Relaxed structures from a DFT study of the etch step (*Si)(*SiH)2SiH + MeOH(g) → (*Si)(*SiH)2Si(OCH3) + H2(g) (MeOH replacing H) on Si(110), with one H on each top Si atom

They can include metastable forms, forms that only their symmetry keeps from distorting, and reference structures, such as a clean host or a free molecule. Many lattices were held, and may come from another functional. Learned potentials proposed many of the starting structures, and made any amorphous part.

A slab (1 C, 28 H, 1 O and 60 Si atoms), relaxed in r2SCAN+rVV10 with the first 24 atoms held:
90
Lattice="11.531 0 0 0 10.8715 0 0 0 27.5" pbc="T T F"
H 0 0.874 6
H 3.844 0.874 6
H 7.687 0.874 6
H 1.922 3.203 6
H 5.766 3.203 6
H 9.609 3.203 6
H 0 6.309 6
H 3.844 6.309 6
H 7.687 6.309 6
H 1.922 8.639 6
H 5.766 8.639 6
H 9.609 8.639 6
Si 0 0 7.214
Si 3.844 0 7.214
Si 7.687 0 7.214
Si 1.922 4.077 7.214
Si 5.766 4.077 7.214
Si 9.609 4.077 7.214
Si 0 5.436 7.214
Si 3.844 5.436 7.214
Si 7.687 5.436 7.214
Si 1.922 9.513 7.214
Si 5.766 9.513 7.214
Si 9.609 9.513 7.214
Si 0 1.359 9.126
Si 3.843 1.359 9.126
Si 7.687 1.359 9.126
Si 1.921 2.716 9.125
Si 5.766 2.716 9.123
Si 9.609 2.717 9.127
Si -0.001 6.796 9.125
Si 3.843 6.797 9.125
Si 7.687 6.797 9.125
Si 1.921 8.154 9.127
Si 5.764 8.154 9.126
Si 9.609 8.154 9.126
Si 0.001 0 11.044
Si 3.842 0 11.044
Si 1.921 4.079 11.038
Si 5.764 4.08 11.036
Si 9.609 4.079 11.042
Si 0 5.437 11.043
Si 3.842 5.436 11.04
Si 7.687 5.437 11.042
Si 1.922 9.511 11.046
Si 5.763 9.512 11.045
Si 9.609 9.515 11.043
Si 7.685 10.87 11.044
Si 0.001 1.364 12.959
Si 3.84 1.366 12.958
Si 7.685 1.362 12.959
Si 1.919 2.728 12.959
Si 5.763 2.722 12.952
Si 9.608 2.718 12.959
Si 0 6.795 12.962
Si 3.842 6.777 12.968
Si 7.686 6.799 12.958
Si 1.926 8.147 12.962
Si 5.757 8.148 12.962
Si 9.61 8.154 12.959
Si 1.914 4.078 14.882
Si 5.766 4.093 14.856
Si 9.607 4.086 14.867
Si 3.833 5.422 14.896
Si 7.689 5.43 14.864
Si 11.529 5.426 14.87
Si 1.92 9.523 14.867
Si 5.763 9.522 14.866
Si 9.61 9.523 14.866
Si -0.001 10.866 14.866
Si 3.842 10.866 14.864
Si 7.686 10.862 14.865
H 5.81 3.187 16.048
H 0.001 0.862 16.083
H 3.844 0.864 16.083
H 7.686 0.859 16.082
H 1.884 3.177 16.069
H 9.601 3.216 16.083
H 3.844 6.345 16.066
H 7.684 6.297 16.082
H 11.522 6.3 16.083
H 1.921 8.659 16.086
H 5.76 8.656 16.085
H 9.609 8.653 16.081
H 4.241 3.296 17.554
H 5.614 5.17 17.788
O 3.812 4.099 17.868
C 4.801 4.916 18.481
H 4.304 5.84 18.78
H 5.23 4.443 19.372

A slab (1 C, 28 H, 1 O and 60 Si atoms), relaxed in r2SCAN+rVV10 with the first 24 atoms held:
90
Lattice="11.531 0 0 0 10.8715 0 0 0 27.5" pbc="T T F"
H 0 0.874 6
H 3.844 0.874 6
H 7.687 0.874 6
H 1.922 3.203 6
H 5.766 3.203 6
H 9.609 3.203 6
H 0 6.309 6
H 3.844 6.309 6
H 7.687 6.309 6
H 1.922 8.639 6
H 5.766 8.639 6
H 9.609 8.639 6
Si 0 0 7.214
Si 3.844 0 7.214
Si 7.687 0 7.214
Si 1.922 4.077 7.214
Si 5.766 4.077 7.214
Si 9.609 4.077 7.214
Si 0 5.436 7.214
Si 3.844 5.436 7.214
Si 7.687 5.436 7.214
Si 1.922 9.513 7.214
Si 5.766 9.513 7.214
Si 9.609 9.513 7.214
Si 0 1.36 9.126
Si 3.843 1.358 9.128
Si 7.688 1.358 9.127
Si 1.922 2.717 9.127
Si 5.766 2.714 9.119
Si 9.609 2.717 9.126
Si 0 6.795 9.126
Si 3.842 6.798 9.125
Si 7.687 6.798 9.124
Si 1.92 8.154 9.126
Si 5.765 8.155 9.127
Si 9.61 8.153 9.126
Si 0 0 11.043
Si 3.842 -0.001 11.047
Si 1.923 4.077 11.044
Si 5.766 4.083 11.026
Si 9.609 4.078 11.043
Si 0 5.434 11.042
Si 3.844 5.437 11.04
Si 7.687 5.438 11.039
Si 1.921 9.512 11.043
Si 5.766 9.515 11.046
Si 9.611 9.512 11.042
Si 7.689 10.87 11.046
Si 5.766 2.713 12.93
Si 0 1.361 12.962
Si 3.843 1.358 12.966
Si 7.689 1.358 12.964
Si 1.923 2.718 12.963
Si 9.608 2.718 12.96
Si 0.001 6.791 12.96
Si 3.848 6.796 12.959
Si 7.684 6.797 12.957
Si 1.921 8.149 12.958
Si 9.611 8.149 12.957
Si 5.766 8.159 12.968
Si 5.769 4.061 14.839
Si 1.925 4.087 14.871
Si 9.608 4.088 14.868
Si 0.001 5.424 14.87
Si 3.85 5.426 14.868
Si 7.685 5.429 14.865
Si 1.922 9.517 14.863
Si 5.765 9.528 14.878
Si 9.607 9.516 14.863
Si 3.839 10.865 14.878
Si 7.691 10.864 14.876
Si 11.529 10.857 14.865
H 3.814 0.853 16.097
H 7.715 0.855 16.094
H 11.529 0.854 16.082
O 5.779 2.959 16.08
H 1.923 3.215 16.086
H 9.607 3.214 16.082
H -0.001 6.298 16.083
H 3.846 6.307 16.077
H 7.691 6.309 16.075
H 1.916 8.646 16.078
H 9.613 8.644 16.077
H 5.766 8.651 16.089
C 5.791 3.35 17.447
H 4.888 3.916 17.703
H 6.671 3.964 17.675
H 5.827 2.443 18.053
H 8.992 1.832 18.273
H 9.002 1.786 19.016

A slab (1 C, 28 H, 1 O and 60 Si atoms), relaxed in r2SCAN+rVV10 with the first 24 atoms held:
90
Lattice="11.531 0 0 0 10.8715 0 0 0 27.5" pbc="T T F"
H 0 0.874 6
H 3.844 0.874 6
H 7.687 0.874 6
H 1.922 3.203 6
H 5.766 3.203 6
H 9.609 3.203 6
H 0 6.309 6
H 3.844 6.309 6
H 7.687 6.309 6
H 1.922 8.639 6
H 5.766 8.639 6
H 9.609 8.639 6
Si 0 0 7.214
Si 3.844 0 7.214
Si 7.687 0 7.214
Si 1.922 4.077 7.214
Si 5.766 4.077 7.214
Si 9.609 4.077 7.214
Si 0 5.436 7.214
Si 3.844 5.436 7.214
Si 7.687 5.436 7.214
Si 1.922 9.513 7.214
Si 5.766 9.513 7.214
Si 9.609 9.513 7.214
Si 0.001 1.359 9.126
Si 3.844 1.36 9.126
Si 7.687 1.359 9.126
Si 1.922 2.717 9.124
Si 5.766 2.717 9.122
Si 9.61 2.717 9.127
Si 0 6.796 9.125
Si 3.843 6.796 9.127
Si 7.687 6.797 9.125
Si 1.921 8.153 9.127
Si 5.764 8.154 9.126
Si 9.609 8.153 9.126
Si 0.003 -0.001 11.043
Si 3.844 0 11.043
Si 1.923 4.079 11.038
Si 5.766 4.08 11.035
Si 9.61 4.079 11.042
Si 0.001 5.437 11.043
Si 3.844 5.437 11.046
Si 7.688 5.437 11.041
Si 1.924 9.51 11.047
Si 5.763 9.511 11.046
Si 9.611 9.515 11.041
Si 7.686 10.869 11.043
Si 5.768 2.72 12.95
Si 0.003 1.363 12.957
Si 3.844 1.366 12.957
Si 7.689 1.36 12.958
Si 1.922 2.724 12.955
Si 9.611 2.718 12.958
Si 0.003 6.798 12.96
Si 3.845 6.778 12.979
Si 7.689 6.8 12.958
Si 1.93 8.149 12.965
Si 5.76 8.149 12.965
Si 9.612 8.156 12.958
Si 1.917 4.078 14.871
Si 5.777 4.089 14.854
Si 9.613 4.087 14.866
Si 0.003 5.428 14.866
Si 3.842 5.413 14.903
Si 7.695 5.432 14.865
Si 1.924 9.525 14.87
Si 5.767 9.524 14.87
Si 9.613 9.523 14.866
Si 0.003 10.867 14.865
Si 3.846 10.867 14.864
Si 7.69 10.863 14.866
H 5.838 3.178 16.041
H 0.003 0.865 16.082
H 3.845 0.87 16.082
H 7.689 0.863 16.081
H 1.872 3.173 16.056
H 9.611 3.217 16.081
H 0.002 6.297 16.081
H 3.851 6.302 16.1
H 7.69 6.3 16.081
H 1.926 8.66 16.089
H 5.763 8.658 16.088
H 9.613 8.653 16.082
H 4.386 3.085 17.408
O 3.9 3.72 17.946
H 2.267 2.434 18.228
C 3.018 2.998 18.797
H 2.503 3.734 19.415
H 3.559 2.308 19.455

A slab (1 C, 28 H, 1 O and 60 Si atoms), relaxed in r2SCAN+rVV10 with the first 24 atoms held:
90
Lattice="11.531 0 0 0 10.8715 0 0 0 27.5" pbc="T T F"
H 0 0.874 6
H 3.844 0.874 6
H 7.687 0.874 6
H 1.922 3.203 6
H 5.766 3.203 6
H 9.609 3.203 6
H 0 6.309 6
H 3.844 6.309 6
H 7.687 6.309 6
H 1.922 8.639 6
H 5.766 8.639 6
H 9.609 8.639 6
Si 0 0 7.214
Si 3.844 0 7.214
Si 7.687 0 7.214
Si 1.922 4.077 7.214
Si 5.766 4.077 7.214
Si 9.609 4.077 7.214
Si 0 5.436 7.214
Si 3.844 5.436 7.214
Si 7.687 5.436 7.214
Si 1.922 9.513 7.214
Si 5.766 9.513 7.214
Si 9.609 9.513 7.214
Si -0.001 1.359 9.126
Si 3.845 1.359 9.126
Si 7.687 1.36 9.126
Si 1.922 2.717 9.127
Si 5.766 2.717 9.123
Si 9.609 2.717 9.124
Si 0 6.796 9.125
Si 3.844 6.797 9.125
Si 7.687 6.796 9.128
Si 1.922 8.154 9.126
Si 5.766 8.154 9.126
Si 9.609 8.153 9.127
Si 7.687 -0.001 11.043
Si 1.922 4.079 11.042
Si 5.765 4.079 11.037
Si 9.608 4.08 11.037
Si 0 5.437 11.042
Si 3.844 5.438 11.041
Si 7.686 5.437 11.047
Si 1.922 9.515 11.041
Si 5.768 9.51 11.047
Si 9.607 9.51 11.046
Si 3.846 10.87 11.043
Si 11.529 10.87 11.043
Si 0 1.362 12.958
Si 3.845 1.361 12.958
Si 7.684 1.365 12.956
Si 1.922 2.718 12.958
Si 5.763 2.724 12.955
Si 9.61 2.719 12.951
Si 0.001 6.8 12.958
Si 3.844 6.797 12.959
Si 7.687 6.776 12.981
Si 5.772 8.148 12.966
Si 9.603 8.148 12.964
Si 1.923 8.156 12.957
Si 1.922 4.087 14.866
Si 5.755 4.077 14.872
Si 9.618 4.09 14.856
Si 0.005 5.433 14.864
Si 3.842 5.429 14.864
Si 7.681 5.411 14.905
Si 1.921 9.523 14.867
Si 5.766 9.522 14.87
Si 9.609 9.523 14.869
Si 0 10.865 14.865
Si 3.844 10.864 14.867
Si 7.688 10.865 14.862
H 9.684 3.181 16.045
H -0.001 0.863 16.082
H 3.845 0.862 16.083
H 7.688 0.869 16.078
H 1.92 3.218 16.081
H 5.706 3.173 16.056
H 3.84 6.301 16.078
H 7.689 6.298 16.104
H 11.529 6.3 16.081
H 1.919 8.652 16.081
H 5.771 8.657 16.089
H 9.606 8.658 16.088
H 8.326 3.11 17.457
O 7.707 3.662 17.948
H 6.291 2.122 18.076
C 6.86 2.813 18.711
H 6.155 3.457 19.237
H 7.423 2.232 19.451

A slab (1 C, 28 H, 1 O and 60 Si atoms), relaxed in r2SCAN+rVV10 with the first 24 atoms held:
90
Lattice="11.531 0 0 0 10.8715 0 0 0 27.5" pbc="T T F"
H 0 0.874 6
H 3.844 0.874 6
H 7.687 0.874 6
H 1.922 3.203 6
H 5.766 3.203 6
H 9.609 3.203 6
H 0 6.309 6
H 3.844 6.309 6
H 7.687 6.309 6
H 1.922 8.639 6
H 5.766 8.639 6
H 9.609 8.639 6
Si 0 0 7.214
Si 3.844 0 7.214
Si 7.687 0 7.214
Si 1.922 4.077 7.214
Si 5.766 4.077 7.214
Si 9.609 4.077 7.214
Si 0 5.436 7.214
Si 3.844 5.436 7.214
Si 7.687 5.436 7.214
Si 1.922 9.513 7.214
Si 5.766 9.513 7.214
Si 9.609 9.513 7.214
Si 0 1.359 9.125
Si 3.844 1.36 9.126
Si 7.687 1.36 9.126
Si 1.922 2.717 9.126
Si 5.765 2.717 9.125
Si 9.609 2.716 9.126
Si 0 6.796 9.126
Si 3.843 6.796 9.125
Si 7.687 6.797 9.125
Si 1.922 8.154 9.127
Si 5.765 8.154 9.125
Si 9.609 8.154 9.127
Si 0.001 -0.001 11.043
Si 3.845 0.002 11.046
Si 7.685 0.002 11.045
Si 1.922 4.077 11.042
Si 5.765 4.077 11.042
Si 9.609 4.078 11.041
Si 0 5.435 11.042
Si 3.844 5.435 11.039
Si 7.686 5.434 11.039
Si 1.923 9.514 11.044
Si 5.765 9.513 11.043
Si 9.608 9.515 11.043
Si 0.002 1.361 12.959
Si 3.848 1.366 12.962
Si 7.681 1.366 12.961
Si 1.923 2.72 12.961
Si 5.765 2.735 12.972
Si 9.609 2.715 12.957
Si 0 6.796 12.959
Si 3.843 6.785 12.961
Si 7.686 6.791 12.957
Si 1.924 8.15 12.959
Si 5.763 8.148 12.957
Si 9.608 8.151 12.958
Si 1.922 4.087 14.87
Si 5.763 4.093 14.896
Si 9.61 4.086 14.862
Si 0 5.427 14.865
Si 3.841 5.432 14.882
Si 7.689 5.428 14.868
Si 1.923 9.521 14.865
Si 5.765 9.52 14.861
Si 9.608 9.521 14.864
Si 0 10.861 14.865
Si 3.844 10.863 14.866
Si 7.686 10.862 14.864
H 0 0.859 16.081
H 3.846 0.856 16.086
H 7.685 0.855 16.084
H 1.914 3.213 16.083
H 5.774 3.176 16.072
H 9.61 3.217 16.079
H 3.808 6.334 16.07
H 7.727 6.319 16.067
H 11.526 6.298 16.081
H 5.767 8.649 16.077
H 1.923 8.653 16.083
H 9.607 8.653 16.082
O 5.687 5.28 17.925
H 6.691 7.11 18.14
H 6.465 4.77 18.168
H 4.918 7.135 18.196
C 5.803 6.576 18.502
H 5.829 6.532 19.597

A slab (1 C, 26 H, 1 O and 60 Si atoms), relaxed in r2SCAN+rVV10 with the first 24 atoms held:
88
Lattice="11.531 0 0 0 10.8715 0 0 0 27.5" pbc="T T F"
H 0 0.874 6
H 3.844 0.874 6
H 7.687 0.874 6
H 1.922 3.203 6
H 5.766 3.203 6
H 9.609 3.203 6
H 0 6.309 6
H 3.844 6.309 6
H 7.687 6.309 6
H 1.922 8.639 6
H 5.766 8.639 6
H 9.609 8.639 6
Si 0 0 7.214
Si 3.844 0 7.214
Si 7.687 0 7.214
Si 1.922 4.077 7.214
Si 5.766 4.077 7.214
Si 9.609 4.077 7.214
Si 0 5.436 7.214
Si 3.844 5.436 7.214
Si 7.687 5.436 7.214
Si 1.922 9.513 7.214
Si 5.766 9.513 7.214
Si 9.609 9.513 7.214
Si 0 1.359 9.126
Si 3.843 1.358 9.128
Si 7.688 1.358 9.127
Si 1.922 2.717 9.127
Si 5.765 2.714 9.119
Si 9.609 2.717 9.126
Si 0 6.795 9.125
Si 3.843 6.797 9.125
Si 7.688 6.798 9.125
Si 1.921 8.154 9.125
Si 5.765 8.154 9.127
Si 9.611 8.153 9.125
Si -0.001 -0.001 11.044
Si 1.922 4.077 11.044
Si 5.765 4.083 11.025
Si 9.608 4.077 11.043
Si -0.001 5.434 11.042
Si 3.843 5.437 11.04
Si 7.687 5.437 11.041
Si 1.921 9.512 11.042
Si 5.765 9.513 11.046
Si 9.61 9.51 11.042
Si 3.842 10.87 11.047
Si 7.689 10.869 11.045
Si 5.767 2.714 12.929
Si -0.001 1.36 12.963
Si 3.843 1.359 12.964
Si 7.689 1.357 12.963
Si 1.922 2.717 12.962
Si 9.608 2.718 12.962
Si -0.001 6.79 12.96
Si 3.848 6.795 12.959
Si 7.681 6.794 12.961
Si 1.921 8.147 12.957
Si 9.609 8.147 12.958
Si 5.765 8.16 12.969
Si 5.762 4.055 14.843
Si 1.921 4.086 14.869
Si 9.604 4.085 14.872
Si 3.847 5.424 14.866
Si 7.679 5.423 14.871
Si 11.528 5.423 14.87
Si 1.923 9.515 14.862
Si 5.765 9.532 14.878
Si 9.606 9.515 14.863
Si -0.001 10.854 14.865
Si 3.838 10.866 14.877
Si 7.691 10.866 14.877
H -0.001 0.851 16.082
H 3.808 0.853 16.097
H 7.716 0.855 16.096
O 5.754 2.942 16.074
H 1.923 3.214 16.084
H 9.607 3.212 16.085
H 3.847 6.302 16.078
H 7.685 6.303 16.081
H 11.53 6.297 16.083
H 1.92 8.643 16.077
H 9.611 8.644 16.078
H 5.765 8.66 16.093
C 5.552 3.292 17.437
H 4.541 3.687 17.595
H 6.281 4.041 17.77
H 5.676 2.387 18.035

A slab (1 C, 26 H, 1 O and 60 Si atoms), relaxed in r2SCAN+rVV10 with the first 24 atoms held:
88
Lattice="11.531 0 0 0 10.8715 0 0 0 27.5" pbc="T T F"
H 0 0.874 6
H 3.844 0.874 6
H 7.687 0.874 6
H 1.922 3.203 6
H 5.766 3.203 6
H 9.609 3.203 6
H 0 6.309 6
H 3.844 6.309 6
H 7.687 6.309 6
H 1.922 8.639 6
H 5.766 8.639 6
H 9.609 8.639 6
Si 0 0 7.214
Si 3.844 0 7.214
Si 7.687 0 7.214
Si 1.922 4.077 7.214
Si 5.766 4.077 7.214
Si 9.609 4.077 7.214
Si 0 5.436 7.214
Si 3.844 5.436 7.214
Si 7.687 5.436 7.214
Si 1.922 9.513 7.214
Si 5.766 9.513 7.214
Si 9.609 9.513 7.214
Si 0 1.36 9.126
Si 3.843 1.359 9.128
Si 7.688 1.358 9.127
Si 1.922 2.717 9.126
Si 5.766 2.715 9.121
Si 9.609 2.717 9.126
Si 0 6.795 9.125
Si 3.843 6.797 9.125
Si 7.688 6.798 9.125
Si 1.921 8.154 9.126
Si 5.766 8.155 9.127
Si 9.61 8.154 9.125
Si 0 0.001 11.044
Si 3.842 0 11.047
Si 7.689 -0.001 11.046
Si 1.922 4.077 11.043
Si 5.766 4.082 11.03
Si 9.609 4.078 11.043
Si 0 5.434 11.042
Si 3.844 5.437 11.041
Si 7.688 5.438 11.041
Si 1.921 9.512 11.043
Si 5.765 9.515 11.046
Si 9.61 9.513 11.042
Si 5.768 2.716 12.938
Si 0 1.36 12.962
Si 3.844 1.361 12.966
Si 7.689 1.358 12.965
Si 1.922 2.719 12.961
Si 9.608 2.719 12.961
Si 0 6.791 12.959
Si 3.848 6.795 12.959
Si 7.683 6.797 12.958
Si 1.921 8.148 12.957
Si 9.61 8.149 12.956
Si 5.766 8.16 12.968
Si 1.919 4.087 14.87
Si 5.763 4.064 14.852
Si 9.603 4.088 14.869
Si 3.844 5.427 14.87
Si 7.68 5.43 14.869
Si 11.527 5.425 14.869
Si 1.924 9.517 14.862
Si 5.766 9.53 14.877
Si 9.609 9.515 14.862
Si 0 10.855 14.865
Si 3.84 10.866 14.876
Si 7.693 10.864 14.877
H 0 0.852 16.082
H 3.813 0.853 16.097
H 7.717 0.853 16.097
O 5.768 2.968 16.097
H 1.918 3.215 16.085
H 9.606 3.215 16.083
H 3.834 6.309 16.079
H 7.689 6.31 16.078
H 11.528 6.3 16.082
H 1.92 8.645 16.077
H 9.614 8.643 16.076
H 5.766 8.655 16.09
C 5.576 3.328 17.459
H 4.565 3.724 17.621
H 6.307 4.079 17.784
H 5.702 2.427 18.061

A slab (1 C, 26 H, 1 O and 60 Si atoms), relaxed in r2SCAN+rVV10 with the first 24 atoms held:
88
Lattice="11.531 0 0 0 10.8715 0 0 0 27.5" pbc="T T F"
H 0 0.874 6
H 3.844 0.874 6
H 7.687 0.874 6
H 1.922 3.203 6
H 5.766 3.203 6
H 9.609 3.203 6
H 0 6.31 6
H 3.844 6.31 6
H 7.687 6.31 6
H 1.922 8.639 6
H 5.766 8.639 6
H 9.609 8.639 6
Si 0 0 7.214
Si 3.844 0 7.214
Si 7.687 0 7.214
Si 1.922 4.077 7.214
Si 5.766 4.077 7.214
Si 9.609 4.077 7.214
Si 0 5.436 7.214
Si 3.844 5.436 7.214
Si 7.687 5.436 7.214
Si 1.922 9.513 7.214
Si 5.766 9.513 7.214
Si 9.609 9.513 7.214
Si 0 1.36 9.126
Si 3.843 1.358 9.128
Si 7.688 1.358 9.128
Si 1.922 2.717 9.127
Si 5.766 2.714 9.12
Si 9.609 2.717 9.127
Si 0 6.795 9.126
Si 3.843 6.797 9.125
Si 7.688 6.798 9.125
Si 1.921 8.154 9.126
Si 5.766 8.154 9.126
Si 9.611 8.153 9.125
Si 0 0 11.045
Si 1.922 4.077 11.045
Si 5.765 4.082 11.027
Si 9.609 4.077 11.044
Si 0 5.433 11.043
Si 3.843 5.437 11.041
Si 7.687 5.437 11.04
Si 1.921 9.511 11.043
Si 5.765 9.514 11.044
Si 9.611 9.511 11.043
Si 3.842 10.87 11.047
Si 7.689 10.869 11.046
Si 5.766 2.714 12.932
Si 0 1.36 12.964
Si 3.843 1.358 12.966
Si 7.688 1.357 12.965
Si 1.923 2.718 12.963
Si 9.608 2.717 12.962
Si 0 6.789 12.961
Si 3.848 6.796 12.959
Si 7.683 6.795 12.958
Si 1.921 8.148 12.958
Si 9.61 8.147 12.958
Si 5.766 8.159 12.966
Si 5.765 4.061 14.844
Si 1.925 4.087 14.872
Si 9.605 4.086 14.871
Si -0.001 5.423 14.871
Si 3.848 5.427 14.868
Si 7.682 5.427 14.867
Si 1.924 9.515 14.863
Si 5.766 9.528 14.877
Si 9.608 9.516 14.863
Si 0 10.854 14.866
Si 3.84 10.864 14.877
Si 7.691 10.864 14.877
H 0 0.851 16.084
H 3.814 0.852 16.097
H 7.715 0.852 16.097
O 5.762 2.96 16.086
H 1.926 3.215 16.087
H 9.604 3.214 16.086
H 3.844 6.308 16.078
H 7.688 6.309 16.076
H 11.529 6.298 16.083
H 1.92 8.643 16.078
H 9.612 8.644 16.078
H 5.767 8.651 16.088
C 5.741 3.345 17.454
H 4.833 3.912 17.692
H 6.616 3.956 17.706
H 5.759 2.436 18.058

A slab (1 C, 26 H, 1 O and 60 Si atoms), relaxed in r2SCAN+rVV10 with the first 24 atoms held:
88
Lattice="11.531 0 0 0 10.8715 0 0 0 27.5" pbc="T T F"
H 0 0.874 6
H 3.844 0.874 6
H 7.687 0.874 6
H 1.922 3.203 6
H 5.766 3.203 6
H 9.609 3.203 6
H 0 6.309 6
H 3.844 6.309 6
H 7.687 6.309 6
H 1.922 8.639 6
H 5.766 8.639 6
H 9.609 8.639 6
Si 0 0 7.214
Si 3.844 0 7.214
Si 7.687 0 7.214
Si 1.922 4.077 7.214
Si 5.766 4.077 7.214
Si 9.609 4.077 7.214
Si 0 5.436 7.214
Si 3.844 5.436 7.214
Si 7.687 5.436 7.214
Si 1.922 9.513 7.214
Si 5.766 9.513 7.214
Si 9.609 9.513 7.214
Si 0 1.359 9.126
Si 3.843 1.358 9.128
Si 7.688 1.358 9.127
Si 1.922 2.717 9.127
Si 5.766 2.714 9.119
Si 9.609 2.717 9.127
Si 0 6.795 9.126
Si 3.843 6.798 9.125
Si 7.688 6.798 9.124
Si 1.921 8.154 9.126
Si 5.766 8.155 9.127
Si 9.611 8.154 9.126
Si 0 0.001 11.044
Si 3.842 0 11.047
Si 7.689 -0.001 11.046
Si 1.922 4.078 11.044
Si 5.765 4.083 11.025
Si 9.609 4.077 11.043
Si 0 5.434 11.042
Si 3.843 5.437 11.04
Si 7.687 5.437 11.039
Si 1.921 9.512 11.043
Si 5.766 9.515 11.045
Si 9.61 9.512 11.042
Si 5.766 2.714 12.93
Si 0 1.362 12.962
Si 3.842 1.359 12.965
Si 7.689 1.359 12.965
Si 1.922 2.719 12.962
Si 9.608 2.719 12.962
Si 0 6.791 12.96
Si 3.848 6.796 12.958
Si 7.683 6.796 12.957
Si 1.921 8.148 12.957
Si 9.61 8.148 12.956
Si 5.765 8.16 12.966
Si 5.767 4.061 14.84
Si 1.924 4.088 14.871
Si 9.607 4.088 14.871
Si 0 5.425 14.87
Si 3.85 5.427 14.868
Si 7.683 5.428 14.866
Si 1.922 9.516 14.862
Si 5.765 9.528 14.877
Si 9.607 9.516 14.861
Si 3.839 10.865 14.877
Si 7.69 10.864 14.877
Si 11.53 10.856 14.864
H 3.813 0.852 16.097
H 7.717 0.851 16.097
H 11.53 0.851 16.082
O 5.773 2.955 16.078
H 1.924 3.216 16.085
H 9.606 3.216 16.086
H 0 6.299 16.083
H 3.844 6.308 16.077
H 7.689 6.31 16.075
H 1.917 8.645 16.077
H 9.612 8.644 16.076
H 5.765 8.651 16.088
C 5.788 3.335 17.447
H 4.889 3.906 17.708
H 6.673 3.941 17.68
H 5.816 2.424 18.047
